Relaxed structures from a DFT study of C on Sb's site at the intrinsic stacking fault on (111) in GaSb (F-43m)

They can include metastable forms and reference structures, such as a clean host or a free molecule. Learned potentials proposed many of the starting structures, and made any amorphous part.

A guest at one site (CGa96Sb95, charge -1), relaxed in r2SCAN:
192
Lattice="13.009 -7.5107 0 0 15.0215 0 0 0 28.3559" pbc="T T T"
Ga 6.516 -3.762 0
Ga 6.495 3.749 0
Ga 0.001 7.522 0
Sb 0.001 -0.001 2.649
Sb 8.673 -0.001 2.639
Sb 4.337 7.51 2.639
Sb 6.522 -3.766 2.662
Sb 10.843 -3.756 2.655
Sb 4.336 -0.002 2.655
Sb 6.489 3.745 2.662
Sb 2.167 3.754 2.655
Sb 10.841 3.756 2.655
Sb 0.001 7.529 2.662
Sb 8.674 7.508 2.655
Sb 2.17 11.267 2.655
Ga 2.166 -1.251 3.549
Ga 6.509 -1.255 3.536
Ga 10.843 -1.248 3.536
Ga 0.001 2.499 3.549
Ga 8.669 2.501 3.537
Ga 2.169 6.263 3.536
Ga 6.502 6.255 3.536
Ga 10.845 6.26 3.549
Ga 4.342 10.012 3.536
Ga 8.692 -5.018 3.575
Ga 4.32 2.493 3.575
Ga 0.001 10.034 3.575
Sb 8.708 -5.028 6.243
Sb 6.51 -1.258 6.19
Sb 2.164 -1.25 6.209
Sb 10.843 -1.245 6.19
Sb 0.001 2.498 6.209
Sb 4.302 2.483 6.242
Sb 8.666 2.501 6.19
Sb 2.167 6.265 6.19
Sb 6.5 6.253 6.19
Sb 10.845 6.261 6.209
Sb 4.344 10.012 6.19
Sb 0.001 10.054 6.242
Ga 4.339 -2.505 7.077
Ga 8.682 -2.506 7.085
Ga 6.499 1.246 7.085
Ga 10.84 1.26 7.085
Ga 0.001 5.009 7.077
Ga 4.329 5.004 7.085
Ga 8.671 5.005 7.077
Ga 2.171 8.77 7.084
Ga 6.512 8.757 7.085
Ga 10.886 -6.285 7.171
Ga 2.125 1.226 7.171
Ga 0.001 12.569 7.171
Sb 4.333 -2.502 9.723
Sb 8.685 -2.505 9.734
Sb 6.497 1.242 9.734
Sb 10.837 1.263 9.734
Sb 0 5.003 9.723
Sb 4.324 5.006 9.734
Sb 8.676 5.008 9.723
Sb 2.173 8.773 9.734
Sb 6.512 8.753 9.734
Sb 10.926 -6.308 9.849
Sb 2.083 1.202 9.849
Sb 0 12.616 9.849
Ga 6.507 -3.756 10.597
Ga 10.849 -3.771 10.624
Ga 4.319 0.001 10.624
Ga 8.673 0 10.622
Ga 2.161 3.74 10.624
Ga 6.503 3.755 10.596
Ga 10.851 3.77 10.624
Ga 0.001 7.512 10.597
Ga 4.337 7.511 10.622
Ga 8.691 7.511 10.624
Ga 2.159 11.281 10.624
Ga 0 0 11.205
Sb 10.915 -3.887 13.282
Sb 6.52 -3.765 13.263
C 0 0 13.286
Sb 4.183 0.001 13.282
Sb 8.672 0 13.29
Sb 2.092 3.623 13.282
Sb 6.487 3.745 13.263
Sb 10.917 3.887 13.282
Sb 0 7.53 13.263
Sb 4.336 7.51 13.29
Sb 8.824 7.511 13.283
Sb 2.091 11.396 13.282
Ga 11.317 -6.535 13.973
Ga 1.689 0.976 13.972
Ga 13.008 5.558 13.972
Ga 8.732 -2.565 14.145
Ga 13.007 -2.499 14.127
Ga 6.419 1.228 14.145
Ga 10.862 1.335 14.145
Ga 4.273 4.945 14.145
Ga 8.667 5.004 14.128
Ga 6.587 8.739 14.145
Ga 2.145 8.845 14.145
Ga 4.339 12.515 14.127
Sb 10.92 -6.304 16.705
Sb 2.09 1.207 16.704
Sb 0 12.61 16.704
Sb 4.346 -2.509 16.802
Sb 8.691 -2.517 16.817
Sb 6.484 1.244 16.816
Sb 10.845 1.275 16.816
Sb 0 5.019 16.802
Sb 4.319 4.994 16.816
Sb 8.664 5.002 16.802
Sb 2.166 8.785 16.816
Sb 6.526 8.755 16.816
Ga 6.512 -3.758 17.698
Ga 10.864 -3.804 17.653
Ga 4.284 0.006 17.652
Ga 8.674 0.001 17.688
Ga 2.147 3.707 17.652
Ga 6.499 3.752 17.698
Ga 10.874 3.8 17.653
Ga 0.001 7.519 17.698
Ga 4.338 7.512 17.688
Ga 8.728 7.517 17.653
Ga 2.137 11.311 17.652
Ga 0.002 0.001 17.786
Sb 10.847 -3.774 20.327
Sb 4.317 0.004 20.326
Sb 8.673 0 20.349
Sb 2.162 3.736 20.326
Sb 10.854 3.77 20.326
Sb 4.336 7.511 20.349
Sb 8.692 7.515 20.326
Sb 2.155 11.28 20.326
Sb 6.506 -3.757 20.355
Sb 0 0 20.419
Sb 6.503 3.754 20.355
Sb 0 7.513 20.355
Ga 8.679 -5.011 21.235
Ga 10.842 -1.267 21.223
Ga 6.492 -1.244 21.223
Ga 4.33 2.5 21.235
Ga 8.686 2.512 21.223
Ga 2.168 6.244 21.223
Ga 6.518 6.266 21.223
Ga 0 10.022 21.235
Ga 4.324 10.022 21.223
Ga 2.175 -1.256 21.262
Ga 0.001 2.511 21.261
Ga 10.835 6.255 21.261
Sb 8.675 -5.009 23.897
Sb 2.175 -1.256 23.92
Sb 6.5 -1.251 23.892
Sb 10.842 -1.257 23.892
Sb 0 2.51 23.919
Sb 4.335 2.502 23.897
Sb 8.677 2.506 23.892
Sb 2.168 6.253 23.892
Sb 6.509 6.26 23.892
Sb 10.835 6.255 23.92
Sb 0 10.016 23.897
Sb 4.333 10.017 23.892
Ga 10.84 -6.259 24.799
Ga 4.343 -2.507 24.805
Ga 8.671 -2.503 24.784
Ga 10.842 1.249 24.784
Ga 2.17 1.252 24.799
Ga 6.507 1.253 24.784
Ga 0.001 5.014 24.805
Ga 4.339 5.007 24.784
Ga 8.667 5.003 24.805
Ga 2.168 8.76 24.784
Ga 6.504 8.764 24.784
Ga 0.001 12.516 24.799
Sb 8.674 -2.505 27.448
Sb 6.504 1.251 27.448
Sb 10.841 1.252 27.448
Sb 4.336 5.006 27.448
Sb 2.169 8.763 27.447
Sb 6.506 8.761 27.448
Sb 10.841 -6.259 27.458
Sb 4.344 -2.509 27.467
Sb 2.17 1.251 27.458
Sb 0.001 5.015 27.467
Sb 8.666 5.002 27.467
Sb 0.001 12.516 27.458
Ga 10.841 -3.755 28.35
Ga 0.001 -0.001 28.347
Ga 4.339 0 28.35
Ga 8.674 -0.001 28.338
Ga 2.17 3.756 28.35
Ga 10.842 3.754 28.35
Ga 4.337 7.51 28.338
Ga 8.673 7.51 28.35
Ga 2.17 11.264 28.35

A guest at one site (CGa96Sb95, charge -1), relaxed in r2SCAN:
192
Lattice="13.009 -7.5107 0 0 15.0215 0 0 0 28.3559" pbc="T T T"
Sb 6.508 -3.757 2.643
Sb 10.838 -3.754 2.628
Sb -0.001 -0.001 2.638
Sb 4.337 -0.001 2.638
Sb 8.675 -0.003 2.643
Sb 2.168 3.756 2.638
Sb 6.508 3.757 2.628
Sb 10.838 3.754 2.643
Sb 0.001 7.514 2.643
Sb 4.335 7.514 2.643
Sb 8.67 7.508 2.643
Sb 2.168 11.262 2.628
Ga 8.678 -5.009 3.537
Ga 13.006 -5.005 3.525
Ga 6.505 -1.252 3.533
Ga 10.846 -1.255 3.537
Ga 4.34 2.506 3.525
Ga 8.668 2.502 3.536
Ga 2.169 6.259 3.533
Ga 6.501 6.256 3.536
Ga 10.842 6.259 3.533
Ga 0.001 10.02 3.537
Ga 4.336 10.02 3.537
Ga 2.169 13.766 3.525
Sb 8.682 -5.012 6.199
Sb 13.007 -5.005 6.186
Sb 6.505 -1.251 6.191
Sb 10.85 -1.257 6.198
Sb 4.339 2.505 6.186
Sb 8.664 2.499 6.198
Sb 2.168 6.259 6.191
Sb 6.496 6.254 6.198
Sb 10.842 6.26 6.191
Sb 0 10.025 6.198
Sb 4.336 10.025 6.198
Sb 2.169 13.768 6.186
Ga 10.853 -6.265 7.101
Ga 4.338 -2.49 7.101
Ga 8.674 -2.503 7.08
Ga 6.494 1.246 7.1
Ga 2.169 1.253 7.064
Ga 10.842 1.253 7.079
Ga 0.012 5.002 7.101
Ga 4.326 5.002 7.1
Ga 8.673 5.008 7.08
Ga 2.169 8.764 7.08
Ga 6.505 8.763 7.079
Ga 0.001 12.532 7.101
Sb 8.67 -2.501 9.732
Sb 2.169 1.253 9.721
Sb 10.841 1.253 9.732
Sb 8.676 5.01 9.731
Sb 2.168 8.76 9.732
Sb 6.505 8.763 9.733
Sb 10.866 -6.266 9.762
Sb 4.332 -2.478 9.762
Sb 6.481 1.244 9.761
Sb 0.019 4.991 9.762
Sb 4.318 4.991 9.761
Sb 0.005 12.544 9.762
Ga 6.499 -3.751 10.626
Ga 10.838 -3.752 10.624
Ga 8.667 0.005 10.626
Ga 6.509 3.759 10.624
Ga 10.848 3.76 10.626
Ga 0 7.505 10.626
Ga 4.338 7.505 10.626
Ga 8.68 7.516 10.626
Ga 2.169 11.263 10.624
Ga 0.042 0.025 10.711
Ga 4.297 0.025 10.711
Ga 2.169 3.709 10.711
Sb 6.496 -3.75 13.293
Sb 10.843 -3.757 13.286
Sb 8.664 0.005 13.293
Sb 6.502 3.754 13.285
Sb 10.849 3.761 13.292
Sb 0 7.501 13.293
Sb 4.335 7.501 13.292
Sb 8.681 7.516 13.293
Sb 2.168 11.27 13.286
Sb 0.082 0.048 13.405
Sb 4.254 0.048 13.404
Sb 2.168 3.661 13.404
Ga 10.856 -6.26 14.188
Ga 4.328 -2.49 14.188
Ga 8.673 -2.505 14.17
Ga 6.488 1.251 14.187
Ga 10.84 1.252 14.174
Ga 0.008 4.994 14.188
Ga 4.327 4.994 14.187
Ga 8.671 5.007 14.17
Ga 2.167 8.764 14.17
Ga 6.503 8.762 14.175
Ga 0.006 12.532 14.188
Ga 2.167 1.252 14.751
Sb 10.992 -6.26 16.845
Sb 8.658 -2.495 16.836
Sb 4.264 -2.373 16.845
C 2.169 1.252 16.836
Sb 6.355 1.251 16.845
Sb 10.841 1.253 16.841
Sb 0.077 4.879 16.845
Sb 4.261 4.878 16.845
Sb 8.689 5.017 16.836
Sb 2.169 8.746 16.836
Sb 6.505 8.762 16.841
Sb 0.075 12.649 16.845
Ga 0.478 0.276 17.524
Ga 3.861 0.276 17.524
Ga 2.17 3.206 17.524
Ga 10.842 -3.754 17.696
Ga 6.443 -3.7 17.7
Ga 8.594 0.028 17.7
Ga 6.507 3.757 17.695
Ga 10.906 3.812 17.7
Ga 0.017 7.429 17.7
Ga 4.321 7.428 17.7
Ga 8.754 7.539 17.7
Ga 2.17 11.266 17.696
Sb 0.069 0.039 20.232
Sb 4.266 0.039 20.232
Sb 2.168 3.674 20.232
Sb 10.854 -3.764 20.358
Sb 8.661 0.007 20.354
Sb 13.007 -0.014 20.354
Sb 6.491 3.747 20.357
Sb 10.853 3.761 20.354
Sb 4.336 7.496 20.354
Sb 8.684 7.518 20.354
Sb 2.168 11.28 20.357
Sb 6.492 11.271 20.354
Ga 8.675 -4.996 21.234
Ga 10.832 -1.26 21.233
Ga 2.168 -1.223 21.238
Ga 6.445 -1.218 21.16
Ga 0.025 2.488 21.238
Ga 4.312 2.489 21.238
Ga 8.67 2.515 21.233
Ga 2.168 6.189 21.16
Ga 6.513 6.251 21.233
Ga 10.9 6.293 21.16
Ga 0.012 10.01 21.233
Ga 4.325 10.01 21.233
Sb 6.477 -1.238 23.845
Sb 2.167 6.227 23.845
Sb 10.867 6.273 23.845
Sb 8.669 -5.004 23.895
Sb 2.168 -1.25 23.897
Sb 10.835 -1.252 23.895
Sb 0.002 2.501 23.897
Sb 4.334 2.501 23.897
Sb 8.676 2.506 23.894
Sb 6.509 6.259 23.894
Sb 0.001 10.008 23.895
Sb 4.334 10.008 23.895
Ga 10.843 -6.259 24.777
Ga 4.335 -2.503 24.777
Ga 8.649 -2.491 24.757
Ga 2.168 1.251 24.79
Ga 6.503 1.251 24.777
Ga 10.841 1.251 24.785
Ga 0 5.005 24.777
Ga 4.336 5.005 24.777
Ga 8.696 5.02 24.757
Ga 2.168 8.735 24.757
Ga 6.504 8.762 24.785
Ga 0.001 12.519 24.777
Sb 4.339 -2.505 27.441
Sb 8.662 -2.498 27.427
Sb 6.506 1.249 27.44
Sb 2.168 1.251 27.449
Sb 10.84 1.251 27.447
Sb 0 5.009 27.44
Sb 4.335 5.009 27.44
Sb 8.683 5.012 27.427
Sb 13.006 5.006 27.44
Sb 2.168 8.75 27.427
Sb 6.504 8.762 27.447
Sb 10.839 8.76 27.44
Ga 6.505 -3.756 28.337
Ga 10.835 -3.752 28.319
Ga -0.001 -0.001 28.334
Ga 4.338 -0.001 28.334
Ga 8.673 -0.001 28.337
Ga 2.168 3.756 28.334
Ga 6.511 3.759 28.318
Ga 10.84 3.755 28.337
Ga 0 7.511 28.337
Ga 4.336 7.511 28.337
Ga 8.673 7.51 28.337
Ga 2.168 11.258 28.319

A guest at one site (CGa96Sb95, charge -1), relaxed in r2SCAN:
192
Lattice="13.009 -7.5107 0 0 15.0215 0 0 0 28.3559" pbc="T T T"
Ga 6.508 -3.756 -0.001
Ga 10.858 -3.765 0.037
Ga 0.003 0.002 0.007
Ga 4.333 0.002 0.007
Ga 8.675 -0.002 -0.001
Ga 6.487 3.746 0.037
Ga 2.168 3.752 0.007
Ga 10.837 3.755 -0.001
Ga 0.001 7.514 -0.001
Ga 4.335 7.514 -0.001
Ga 8.67 7.508 -0.001
Ga 2.168 11.286 0.037
Sb 6.509 -3.755 2.654
Sb 10.874 -3.775 2.703
Sb 0.004 0.002 2.667
Sb 4.331 0.002 2.666
Sb 8.674 -0.004 2.653
Sb 2.168 3.75 2.666
Sb 6.471 3.736 2.703
Sb 10.836 3.755 2.654
Sb 0.002 7.514 2.654
Sb 4.333 7.514 2.653
Sb 8.67 7.507 2.653
Sb 2.168 11.305 2.703
Ga 8.677 -5.01 3.546
Ga 6.503 -1.251 3.545
Ga 10.846 -1.253 3.546
Ga 8.669 2.5 3.546
Ga 2.168 6.257 3.546
Ga 6.5 6.258 3.546
Ga 10.842 6.26 3.545
Ga -0.001 10.019 3.546
Ga 4.338 10.019 3.546
Ga 2.168 -1.201 3.628
Ga 0.045 2.478 3.628
Ga 4.292 2.478 3.628
Sb 8.675 -5.009 6.197
Sb 10.844 -1.253 6.197
Sb 6.486 -1.241 6.195
Sb 8.671 2.502 6.197
Sb 2.168 6.237 6.195
Sb 6.502 6.258 6.197
Sb 10.859 6.27 6.195
Sb 0 10.017 6.197
Sb 4.337 10.017 6.197
Sb 2.168 -1.149 6.307
Sb 0.089 2.452 6.308
Sb 4.248 2.452 6.307
Ga 10.858 -6.238 7.082
Ga 8.659 -2.495 7.056
Ga 13 -2.529 7.082
Ga 6.488 1.273 7.082
Ga 10.842 1.252 7.08
Ga 4.347 4.982 7.082
Ga 8.688 5.016 7.055
Ga 2.169 8.746 7.056
Ga 6.505 8.763 7.08
Ga 0.027 12.522 7.082
Ga 4.31 12.522 7.082
Ga 2.169 1.252 7.652
Sb 10.99 -6.269 9.723
Sb 8.66 -2.496 9.706
Sb 4.271 -2.369 9.723
Sb 6.354 1.242 9.723
C 2.168 1.251 9.72
Sb 10.841 1.252 9.732
Sb 0.083 4.883 9.724
Sb 4.253 4.882 9.723
Sb 8.686 5.015 9.705
Sb 2.168 8.748 9.706
Sb 6.505 8.762 9.732
Sb 0.066 12.652 9.723
Ga 0.475 0.274 10.408
Ga 3.862 0.275 10.409
Ga 2.169 3.207 10.408
Ga 10.845 -3.757 10.557
Ga 6.449 -3.697 10.584
Ga 8.593 0.02 10.584
Ga 6.502 3.754 10.557
Ga 10.898 3.815 10.585
Ga 0.023 7.433 10.585
Ga 4.314 7.432 10.584
Ga 8.753 7.53 10.585
Ga 2.169 11.271 10.557
Sb 0.079 0.045 13.143
Sb 4.257 0.046 13.144
Sb 2.168 3.664 13.143
Sb 10.834 -3.751 13.236
Sb 6.512 3.76 13.236
Sb 2.168 11.258 13.236
Sb 6.489 -3.743 13.256
Sb 8.653 0.007 13.256
Sb 10.856 3.768 13.256
Sb 0.003 7.491 13.256
Sb 4.332 7.491 13.256
Sb 8.691 7.518 13.256
Ga 10.893 -6.267 14.093
Ga 4.315 -2.455 14.093
Ga 8.668 -2.502 14.14
Ga 6.451 1.244 14.093
Ga 10.84 1.251 14.134
Ga 0.032 4.964 14.093
Ga 4.303 4.964 14.093
Ga 8.675 5.009 14.14
Ga 2.167 8.758 14.14
Ga 6.503 8.762 14.134
Ga 0.019 12.567 14.093
Ga 2.167 1.251 14.23
Sb 10.859 -6.265 16.784
Sb 4.334 -2.484 16.784
Sb 8.678 -2.505 16.813
Sb 6.488 1.245 16.784
Sb 10.842 1.252 16.812
Sb 0.016 4.996 16.784
Sb 4.322 4.996 16.784
Sb 8.67 5.006 16.813
Sb 2.169 8.768 16.813
Sb 6.505 8.763 16.811
Sb 0.004 12.537 16.784
Sb 2.169 1.252 16.879
Ga 10.855 -3.762 17.685
Ga 6.497 -3.747 17.691
Ga 4.344 -0.003 17.728
Ga 8.663 0.005 17.692
Ga 6.493 3.749 17.685
Ga 2.17 3.763 17.728
Ga 10.851 3.764 17.692
Ga 0.004 7.5 17.692
Ga 4.336 7.5 17.691
Ga 8.685 7.516 17.692
Ga 13.004 7.508 17.728
Ga 2.17 11.282 17.685
Sb 10.844 -3.757 20.349
Sb 6.501 3.754 20.349
Sb 2.168 11.27 20.349
Sb 6.502 -3.752 20.356
Sb 4.343 -0.003 20.382
Sb 8.669 0.001 20.356
Sb 2.168 3.763 20.382
Sb 10.844 3.758 20.356
Sb 0.001 7.507 20.356
Sb 4.335 7.507 20.356
Sb 8.676 7.512 20.356
Sb 13.003 7.507 20.382
Ga 8.674 -5.005 21.244
Ga 10.84 -1.253 21.244
Ga 8.672 2.506 21.244
Ga 6.506 6.258 21.244
Ga 0.003 10.014 21.244
Ga 4.335 10.014 21.244
Ga 13.007 -5.005 21.258
Ga 6.511 -1.255 21.267
Ga 4.339 2.505 21.258
Ga 2.169 6.267 21.267
Ga 10.835 6.256 21.267
Ga 2.169 13.767 21.258
Sb 8.674 -5.007 23.908
Sb 13.007 -5.006 23.918
Sb 6.511 -1.256 23.929
Sb 10.841 -1.253 23.908
Sb 4.338 2.505 23.918
Sb 8.671 2.504 23.908
Sb 2.168 6.267 23.929
Sb 6.504 6.257 23.908
Sb 10.834 6.255 23.929
Sb 0.001 10.016 23.908
Sb 4.335 10.016 23.908
Sb 2.168 13.768 23.918
Ga 10.84 -6.258 24.811
Ga 4.337 -2.505 24.811
Ga 8.683 -2.509 24.818
Ga 2.168 1.252 24.805
Ga 6.506 1.253 24.811
Ga 10.841 1.252 24.799
Ga -0.001 5.008 24.811
Ga 4.338 5.008 24.811
Ga 8.663 5.002 24.818
Ga 2.168 8.774 24.818
Ga 6.505 8.763 24.799
Ga 0 12.517 24.811
Sb 10.841 -6.26 27.472
Sb 4.336 -2.502 27.471
Sb 8.688 -2.513 27.48
Sb 2.168 1.252 27.463
Sb 6.503 1.251 27.472
Sb 10.841 1.252 27.458
Sb 0.001 5.007 27.471
Sb 4.335 5.007 27.472
Sb 8.657 4.998 27.48
Sb 2.168 8.781 27.48
Sb 6.504 8.762 27.458
Sb -0.001 12.519 27.471

A guest at one site (CGa96Sb95, charge -1), relaxed in r2SCAN:
192
Lattice="13.009 -7.5107 0 0 15.0215 0 0 0 28.3559" pbc="T T T"
Ga 10.83 -3.779 0.004
Ga 4.321 0.023 0.004
Ga 2.179 3.732 0.004
Ga 10.868 3.759 0.004
Ga 8.689 7.533 0.004
Ga 2.141 11.27 0.004
Ga 0.001 0.001 0.567
Sb 10.923 -3.878 2.647
Sb 6.493 -3.748 2.637
C 0 0 2.636
Sb 4.188 -0.008 2.647
Sb 8.672 0.001 2.647
Sb 2.087 3.632 2.646
Sb 6.516 3.763 2.637
Sb 10.907 3.888 2.646
Sb 0 7.498 2.637
Sb 4.336 7.511 2.647
Sb 8.821 7.502 2.647
Sb 2.103 11.399 2.647
Ga 1.695 -0.977 3.323
Ga 0.001 1.957 3.323
Ga 11.315 6.533 3.323
Ga 8.68 -5.009 3.486
Ga 10.859 -1.329 3.501
Ga 6.428 -1.227 3.501
Ga 4.331 2.501 3.486
Ga 8.732 2.56 3.501
Ga 2.15 6.181 3.501
Ga 6.582 6.284 3.501
Ga 0.001 10.022 3.486
Ga 4.278 10.069 3.501
Sb 2.099 -1.211 6.034
Sb 0 2.424 6.034
Sb 10.909 6.299 6.034
Sb 8.686 -5.014 6.153
Sb 10.84 -1.264 6.157
Sb 6.494 -1.245 6.157
Sb 4.323 2.497 6.153
Sb 8.684 2.51 6.157
Sb 2.168 6.247 6.157
Sb 6.515 6.267 6.157
Sb 0 10.031 6.152
Sb 4.325 10.021 6.157
Ga 10.865 -6.272 7.038
Ga 4.278 -2.469 6.964
Ga 8.665 -2.512 7.034
Ga 2.145 1.239 7.038
Ga 6.501 1.264 7.034
Ga 10.854 1.25 7.034
Ga 0 4.94 6.964
Ga 4.345 4.999 7.034
Ga 8.731 5.042 6.964
Ga 2.156 8.761 7.034
Ga 6.509 8.775 7.034
Ga 0 12.547 7.038
Sb 4.309 -2.488 9.648
Sb 0 4.977 9.648
Sb 8.699 5.023 9.648
Sb 10.843 -6.26 9.696
Sb 8.668 -2.503 9.694
Sb 10.843 1.249 9.694
Sb 2.165 1.251 9.696
Sb 6.506 1.256 9.694
Sb 4.34 5.008 9.694
Sb 2.166 8.76 9.694
Sb 6.502 8.767 9.694
Sb 0 12.521 9.696
Ga 10.842 -3.758 10.583
Ga 6.483 -3.742 10.561
Ga 0 0.001 10.594
Ga 4.334 0.002 10.583
Ga 8.673 0.001 10.586
Ga 2.168 3.753 10.583
Ga 6.527 3.769 10.562
Ga 10.843 3.758 10.583
Ga 0 7.486 10.561
Ga 4.337 7.512 10.585
Ga 8.676 7.512 10.583
Ga 2.166 11.269 10.583
Sb 6.495 -3.75 13.247
Sb 6.513 3.761 13.247
Sb 0 7.501 13.247
Sb 10.842 -3.754 13.261
Sb 0 0.001 13.269
Sb 4.336 -0.002 13.261
Sb 8.672 0 13.262
Sb 2.166 3.757 13.261
Sb 10.838 3.757 13.261
Sb 4.336 7.511 13.262
Sb 8.672 7.509 13.261
Sb 2.17 11.267 13.261
Ga 10.838 -6.258 14.16
Ga 4.335 -2.503 14.17
Ga 8.667 -2.506 14.154
Ga 10.844 1.249 14.154
Ga 2.169 1.253 14.16
Ga 6.503 1.257 14.154
Ga -0.001 5.007 14.17
Ga 4.339 5.005 14.154
Ga 8.672 5.007 14.169
Ga 2.162 8.76 14.154
Ga 6.503 8.768 14.154
Ga -0.001 12.516 14.16
Sb 10.841 -6.257 16.834
Sb 4.341 -2.504 16.846
Sb 8.673 -2.504 16.831
Sb 2.169 1.253 16.834
Sb 6.504 1.254 16.831
Sb 10.843 1.253 16.831
Sb 0.001 5.013 16.846
Sb 4.337 5.007 16.831
Sb 8.67 5.006 16.846
Sb 2.167 8.764 16.831
Sb 6.506 8.765 16.831
Sb 0.001 12.518 16.834
Ga 6.512 -3.758 17.741
Ga 10.84 -3.755 17.734
Ga 0.001 0.001 17.728
Ga 4.337 0.003 17.734
Ga 8.674 0.002 17.724
Ga 2.171 3.756 17.734
Ga 6.499 3.753 17.741
Ga 10.843 3.756 17.734
Ga 0.001 7.52 17.741
Ga 4.337 7.512 17.724
Ga 8.674 7.514 17.734
Ga 2.168 11.267 17.734
Sb 6.518 -3.763 20.401
Sb 10.842 -3.755 20.392
Sb 0 0.001 20.385
Sb 4.334 0 20.392
Sb 8.672 0.001 20.381
Sb 6.49 3.748 20.401
Sb 2.166 3.755 20.392
Sb 10.841 3.758 20.392
Sb 0 7.528 20.401
Sb 4.336 7.512 20.381
Sb 8.674 7.511 20.392
Sb 2.168 11.269 20.392
Ga 8.689 -5.016 21.311
Ga 6.506 -1.253 21.277
Ga 2.165 -1.249 21.285
Ga 10.842 -1.248 21.277
Ga 0 2.501 21.285
Ga 4.32 2.495 21.311
Ga 8.67 2.504 21.277
Ga 2.167 6.263 21.277
Ga 6.503 6.258 21.277
Ga 10.844 6.262 21.285
Ga 0 10.035 21.311
Ga 4.339 10.015 21.277
Sb 6.506 -1.255 23.931
Sb 2.164 -1.249 23.945
Sb 10.843 -1.248 23.931
Sb 0 2.5 23.945
Sb 8.669 2.505 23.931
Sb 2.165 6.263 23.931
Sb 6.503 6.256 23.931
Sb 10.844 6.262 23.945
Sb 4.34 10.016 23.931
Sb 8.706 -5.025 23.978
Sb 4.303 2.485 23.978
Sb 0 10.053 23.978
Ga 4.335 -2.502 24.826
Ga 8.677 -2.505 24.823
Ga 6.501 1.25 24.822
Ga 10.841 1.257 24.822
Ga 0 5.007 24.826
Ga 4.332 5.006 24.823
Ga 8.674 5.009 24.826
Ga 2.168 8.768 24.822
Ga 6.509 8.761 24.822
Ga 10.884 -6.283 24.904
Ga 2.125 1.228 24.904
Ga 0 12.569 24.904
Sb 4.318 -2.493 27.476
Sb 8.674 -2.505 27.473
Sb 6.502 1.252 27.473
Sb 10.842 1.255 27.473
Sb -0.001 4.987 27.476
Sb 4.335 5.006 27.473
Sb 8.69 5.018 27.476
Sb 2.167 8.765 27.473
Sb 6.507 8.763 27.473
Sb 10.928 -6.309 27.583
Sb 2.081 1.202 27.583
Sb 0 12.62 27.583
Ga 6.491 -3.746 28.339
Ga 6.518 3.764 28.339
Ga 0.001 7.496 28.34
Ga 8.673 0.001 28.352
Ga 4.337 7.512 28.352
